Relaxed structures: Fm-3m YB12(100) on P6/mmm HfB2(11-20)

2 cells of YB12(100) on 3 of HfB2(11-20), with [011] along [1-100]; the film is strained by +2.5% and −1.5% in the plane and −0.1% along its normal. The learned potential PET-MAD placed the film on the substrate, for up to three pairs of terminations. DFT then relaxed up to 6 Å on each side of the interface, with the rest of the substrate held and the rest of the film rigid, and the same atoms of each slab alone.

The interface (120 B, 24 Hf and 6 Y atoms), relaxed in r2SCAN+rVV10:
150
Lattice="0 5.4261 0 -10.4261 0 0 0 0 35.84" pbc="T T F"
B -8.689 0.867 6.94
B -5.214 0.867 6.94
B -1.738 0.867 6.94
Hf -6.95 2.712 6.86
Hf -3.475 2.712 6.86
Hf 0 2.712 6.86
B -8.687 4.552 6.937
B -5.211 4.552 6.937
B -1.736 4.552 6.937
Hf -10.425 -0.001 8.441
Hf -6.949 -0.001 8.441
Hf -3.474 -0.001 8.441
B -8.688 1.81 8.448
B -5.213 1.81 8.448
B -1.738 1.81 8.448
B -8.687 3.615 8.45
B -5.212 3.615 8.45
B -1.736 3.615 8.45
B -8.688 0.905 10.028
B -5.212 0.905 10.028
B -1.737 0.905 10.028
Hf -6.951 2.714 10.008
Hf -3.476 2.714 10.008
Hf 0 2.714 10.008
B -8.687 4.521 10.028
B -5.212 4.521 10.028
B -1.736 4.521 10.028
Hf -6.951 0 11.583
Hf -3.475 0 11.583
Hf 0 0 11.583
B -8.688 1.809 11.583
B -5.213 1.809 11.583
B -1.738 1.809 11.583
B -8.688 3.617 11.583
B -5.213 3.617 11.583
B -1.738 3.617 11.583
B -5.229 0.905 13.14
B -1.721 0.906 13.14
Hf -3.475 2.713 13.12
B -5.227 4.523 13.145
B -1.721 4.524 13.141
B -8.687 0.908 13.172
Hf -10.416 2.716 13.153
Hf -6.955 2.715 13.154
B -8.686 4.524 13.168
Hf -10.415 0.005 14.736
Hf -6.957 0.003 14.741
Hf -3.473 0.001 14.668
B -5.235 1.807 14.69
B -1.709 1.81 14.689
B -5.232 3.618 14.711
B -1.713 3.624 14.703
B -8.684 1.823 14.75
B -8.683 3.618 14.752
Hf -3.47 2.721 16.135
B -5.199 0.882 16.249
B -8.684 0.877 16.324
B -1.757 0.891 16.25
B -5.186 4.521 16.291
B -1.754 4.529 16.267
B -8.694 4.575 16.325
Hf -10.4 2.718 16.413
Hf -6.965 2.728 16.431
B -5.144 1.821 17.659
B -1.794 1.838 17.678
B -8.685 1.761 17.814
B -5.051 3.521 17.805
B -1.82 3.541 17.754
B -8.678 3.72 17.823
Hf -3.471 0.095 17.857
Hf -6.837 0.032 17.987
Hf -0.147 0.009 18.022
B -4.391 1.936 19.212
B -9.703 1.957 19.206
B -7.65 1.965 19.204
B -2.587 2.037 19.231
B -9.588 3.635 19.306
B -7.679 3.633 19.266
B -4.232 3.797 19.334
B -2.45 3.927 19.307
B -6.915 0.992 20.383
B -0.022 0.981 20.387
B -10.318 4.661 20.449
B -6.904 4.67 20.404
B -5.156 1.066 20.487
B -1.775 1.174 20.537
B -5.116 4.657 20.528
B -1.644 4.795 20.484
B -9.478 0.189 21.704
B -7.799 0.177 21.698
B -4.263 0.184 21.737
B -2.594 0.188 21.742
B -6.112 1.972 21.695
B -0.767 2.018 21.712
Y -8.643 2.86 21.683
Y -3.427 2.893 21.666
B -6.105 3.729 21.697
B -0.766 3.77 21.708
B -5.161 1.085 22.939
B -1.695 1.095 22.948
B -5.159 4.66 22.921
B -1.706 4.676 22.935
B -10.35 1.088 22.97
B -6.928 1.063 22.986
B -10.358 4.706 22.981
B -6.934 4.683 22.97
B -9.53 1.973 24.166
B -7.757 1.973 24.17
B -4.317 1.973 24.166
B -2.544 1.973 24.17
B -9.53 3.792 24.162
B -7.758 3.793 24.165
B -4.317 3.792 24.162
B -2.545 3.793 24.165
Y -6.037 0.17 25.443
Y -0.824 0.17 25.443
B -8.647 1.043 25.413
B -3.434 1.043 25.413
B -10.411 2.889 25.415
B -6.878 2.888 25.416
B -5.198 2.889 25.415
B -1.665 2.888 25.416
B -8.648 4.719 25.414
B -3.435 4.719 25.414
B -9.53 1.973 26.656
B -7.759 1.972 26.654
B -4.317 1.973 26.656
B -2.546 1.972 26.654
B -9.53 3.794 26.666
B -7.761 3.794 26.663
B -4.317 3.794 26.666
B -2.548 3.794 26.663
B -10.341 1.103 27.914
B -6.946 1.103 27.911
B -5.128 1.103 27.914
B -1.733 1.103 27.911
B -10.338 4.66 27.929
B -6.952 4.659 27.927
B -5.125 4.66 27.929
B -1.74 4.659 27.927
B -6.041 2.036 29.032
B -0.828 2.036 29.032
Y -8.647 2.88 29.029
Y -3.434 2.88 29.029
B -6.04 3.706 29.022
B -0.827 3.706 29.022
B -9.457 0.184 29.061
B -7.833 0.186 29.06
B -4.244 0.184 29.061
B -2.62 0.186 29.06

The strained slab of Fm-3m YB12(100) alone (72 B and 6 Y atoms), relaxed in r2SCAN+rVV10:
78
Lattice="0 5.4261 0 -10.4261 0 0 0 0 23.04" pbc="T T F"
B -7.642 1.9 6.695
B -2.428 1.9 6.694
B -9.231 2.326 6.671
B -4.018 2.326 6.672
B -8.005 3.491 6.682
B -2.792 3.491 6.681
B -9.598 3.914 6.693
B -4.384 3.914 6.693
B -6.686 0.869 7.526
B -1.472 0.869 7.525
B -5.335 4.949 7.525
B -0.122 4.949 7.526
B -10.2 1.238 7.704
B -4.987 1.238 7.704
B -7.034 4.578 7.713
B -1.821 4.578 7.714
B -9.465 0.199 8.945
B -7.767 0.203 8.948
B -4.252 0.199 8.945
B -2.554 0.203 8.947
B -6.009 2.014 8.943
B -0.796 2.014 8.943
B -6.004 3.801 8.944
B -0.79 3.801 8.944
Y -8.614 2.908 9.172
Y -3.401 2.909 9.172
B -6.916 1.126 10.209
B -1.703 1.126 10.209
B -10.312 4.693 10.204
B -5.099 4.692 10.204
B -10.361 1.083 10.257
B -5.148 1.083 10.257
B -6.87 4.734 10.253
B -1.657 4.734 10.253
B -9.5 1.999 11.463
B -7.727 1.999 11.468
B -4.287 1.999 11.463
B -2.514 1.999 11.468
B -9.5 3.818 11.46
B -7.728 3.819 11.463
B -4.287 3.818 11.46
B -2.515 3.819 11.463
Y -6.008 0.196 12.741
Y -0.794 0.196 12.741
B -8.617 1.068 12.711
B -3.404 1.068 12.711
B -10.381 2.915 12.713
B -6.848 2.914 12.713
B -5.168 2.915 12.713
B -1.635 2.914 12.713
B -8.618 4.745 12.712
B -3.405 4.745 12.712
B -9.5 1.998 13.954
B -7.729 1.997 13.951
B -4.287 1.998 13.954
B -2.516 1.997 13.951
B -9.5 3.819 13.963
B -7.731 3.819 13.961
B -4.287 3.819 13.963
B -2.518 3.819 13.961
B -10.311 1.129 15.211
B -6.916 1.128 15.209
B -5.098 1.129 15.211
B -1.703 1.128 15.209
B -10.308 4.686 15.226
B -6.923 4.685 15.225
B -5.095 4.686 15.226
B -1.71 4.685 15.225
B -6.011 2.062 16.329
B -0.798 2.062 16.329
Y -8.617 2.905 16.326
Y -3.404 2.905 16.326
B -6.01 3.731 16.32
B -0.797 3.731 16.32
B -9.427 0.209 16.358
B -7.803 0.212 16.357
B -4.214 0.209 16.358
B -2.59 0.212 16.357

The interface (120 B, 24 Hf and 6 Y atoms), relaxed in r2SCAN+rVV10:
150
Lattice="0 5.4261 0 -10.4261 0 0 0 0 35.84" pbc="T T F"
Hf -6.95 2.712 6.626
Hf -3.475 2.712 6.626
Hf 0 2.712 6.626
B -8.689 0.867 6.707
B -5.214 0.867 6.707
B -1.738 0.867 6.707
B -8.687 4.552 6.703
B -5.211 4.552 6.703
B -1.736 4.552 6.703
Hf -10.425 -0.001 8.207
Hf -6.949 -0.001 8.207
Hf -3.474 -0.001 8.207
B -8.688 1.81 8.214
B -5.213 1.81 8.214
B -1.738 1.81 8.214
B -8.687 3.615 8.216
B -5.212 3.615 8.216
B -1.736 3.615 8.216
B -8.688 0.905 9.794
B -5.212 0.905 9.794
B -1.737 0.905 9.794
Hf -6.951 2.714 9.774
Hf -3.476 2.714 9.774
Hf 0 2.714 9.774
B -8.687 4.521 9.794
B -5.212 4.521 9.794
B -1.736 4.521 9.794
Hf -6.951 0 11.349
Hf -3.475 0 11.349
Hf 0 0 11.349
B -8.688 1.809 11.349
B -5.213 1.809 11.349
B -1.738 1.809 11.349
B -8.688 3.617 11.349
B -5.213 3.617 11.349
B -1.738 3.617 11.349
B -8.691 0.903 12.902
B -5.21 0.908 12.927
B -1.747 0.906 12.922
Hf -6.944 2.714 12.907
Hf -3.478 2.717 12.935
Hf -0.009 2.713 12.904
B -8.688 4.519 12.894
B -5.209 4.527 12.927
B -1.748 4.523 12.922
B -8.69 3.622 14.428
Hf -6.95 0.008 14.47
Hf -3.478 0.013 14.51
B -8.692 1.805 14.454
B -5.212 1.829 14.51
B -1.743 1.814 14.504
B -5.212 3.627 14.505
B -1.744 3.621 14.499
Hf -0.012 5.422 14.454
B -8.713 0.889 16.009
Hf -0.007 2.686 16.029
B -8.709 4.52 15.963
B -5.251 0.913 16.104
B -1.722 0.89 16.084
Hf -6.944 2.712 16.061
B -1.714 4.528 16.092
B -5.241 4.556 16.077
Hf -3.469 2.732 16.159
B -8.695 3.573 17.358
B -8.724 1.821 17.48
Hf -7.038 0.007 17.622
Hf -3.518 0.05 17.58
B -1.586 3.604 17.64
B -5.245 3.663 17.63
Hf -10.394 5.382 17.625
B -1.656 1.782 17.683
B -5.244 1.871 17.653
B -2.002 0.817 19.333
B -8.937 0.664 19.352
B -5.61 2.103 19.437
B -5.618 3.931 19.368
B -0.691 3.858 19.351
B -0.662 2.177 19.537
Y -8.183 3.125 19.648
Y -3.158 3.074 19.615
B -3.567 0.476 19.933
B -7.431 0.585 19.937
B -9.965 4.903 20.42
B -9.915 1.404 20.642
B -1.375 4.919 20.643
B -6.459 4.852 20.67
B -4.688 4.891 20.712
B -1.312 1.306 20.826
B -4.667 1.379 20.82
B -6.382 1.369 20.867
B -9.139 4.077 21.843
B -9.112 2.26 21.945
B -7.342 4.025 21.942
B -2.153 4.058 21.939
B -2.104 2.233 22.049
B -3.913 4.055 21.991
B -7.3 2.22 22.055
B -3.881 2.261 22.053
Y -0.414 0.43 23.175
B -8.26 1.311 23.221
B -9.977 3.221 23.193
B -1.233 3.205 23.224
B -8.278 4.972 23.176
B -3.018 4.985 23.23
Y -5.604 0.441 23.256
B -3.013 1.309 23.263
B -6.455 3.197 23.25
B -4.787 3.194 23.258
B -9.117 2.257 24.485
B -7.345 2.259 24.481
B -3.904 2.257 24.485
B -2.132 2.259 24.481
B -9.112 4.077 24.49
B -7.341 4.08 24.486
B -3.899 4.077 24.49
B -2.128 4.08 24.486
B -6.485 1.342 25.69
B -1.272 1.342 25.69
B -9.934 1.381 25.723
B -4.721 1.381 25.723
B -9.968 4.991 25.706
B -6.524 4.958 25.723
B -4.755 4.991 25.706
B -1.311 4.958 25.723
Y -8.229 3.165 26.792
Y -3.016 3.165 26.792
B -7.377 0.445 26.987
B -2.164 0.445 26.987
B -9.075 0.479 26.986
B -3.862 0.479 26.986
B -5.623 2.278 26.988
B -0.41 2.278 26.988
B -5.643 4.052 26.988
B -0.43 4.052 26.988
B -6.644 1.502 28.221
B -1.431 1.502 28.221
B -9.812 4.832 28.195
B -4.599 4.832 28.195
B -10.166 1.121 28.419
B -4.953 1.121 28.419
B -6.288 5.216 28.417
B -1.075 5.216 28.417
B -7.617 2.59 29.233
B -2.404 2.59 29.233
B -8.844 3.749 29.213
B -3.631 3.749 29.213
B -9.205 2.134 29.267
B -3.991 2.134 29.267
B -7.245 4.199 29.266
B -2.032 4.199 29.266

The strained slab of Fm-3m YB12(100) alone (72 B and 6 Y atoms), relaxed in r2SCAN+rVV10:
78
Lattice="0 5.4261 0 -10.4261 0 0 0 0 23.04" pbc="T T F"
B -7.2 0.769 6.598
B -1.987 0.769 6.598
B -5.884 2.113 6.631
B -0.671 2.113 6.631
Y -8.262 3.174 6.743
Y -3.049 3.174 6.743
B -8.848 0.557 6.88
B -3.635 0.557 6.88
B -5.724 3.821 6.902
B -0.511 3.821 6.902
B -9.89 4.907 7.74
B -4.677 4.907 7.74
B -9.94 1.444 7.825
B -4.727 1.444 7.825
B -6.577 4.976 7.803
B -1.364 4.976 7.803
B -6.482 1.347 8.054
B -1.269 1.347 8.054
B -9.11 2.307 9.107
B -3.897 2.307 9.107
B -9.139 4.109 9.084
B -7.379 4.087 9.098
B -3.926 4.109 9.084
B -2.166 4.087 9.098
B -7.334 2.257 9.211
B -2.121 2.257 9.211
Y -5.651 0.484 10.401
Y -0.438 0.484 10.401
B -8.291 1.356 10.392
B -3.078 1.356 10.392
B -10.008 3.231 10.364
B -6.474 3.243 10.386
B -4.795 3.231 10.364
B -1.261 3.243 10.386
B -8.282 5.023 10.366
B -3.069 5.023 10.366
B -9.145 2.296 11.639
B -7.374 2.297 11.635
B -3.932 2.296 11.639
B -2.161 2.297 11.635
B -9.141 4.115 11.644
B -7.37 4.118 11.64
B -3.928 4.115 11.644
B -2.157 4.118 11.64
B -6.514 1.38 12.844
B -1.301 1.38 12.844
B -9.963 1.42 12.877
B -4.75 1.42 12.877
B -9.996 5.03 12.86
B -6.553 4.996 12.877
B -4.784 5.03 12.86
B -1.34 4.996 12.877
Y -8.258 3.203 13.946
Y -3.045 3.203 13.946
B -9.104 0.517 14.141
B -7.406 0.483 14.142
B -3.891 0.517 14.141
B -2.193 0.483 14.142
B -5.652 2.316 14.142
B -0.439 2.316 14.142
B -5.672 4.091 14.142
B -0.459 4.091 14.142
B -9.841 4.871 15.35
B -4.628 4.871 15.35
B -6.673 1.541 15.376
B -1.46 1.541 15.376
B -10.195 1.16 15.573
B -4.982 1.16 15.573
B -6.317 5.254 15.571
B -1.104 5.254 15.571
B -9.233 2.173 16.421
B -4.02 2.173 16.421
B -7.646 2.628 16.387
B -2.433 2.628 16.387
B -8.873 3.788 16.367
B -3.66 3.788 16.367
B -7.274 4.237 16.42
B -2.061 4.237 16.42
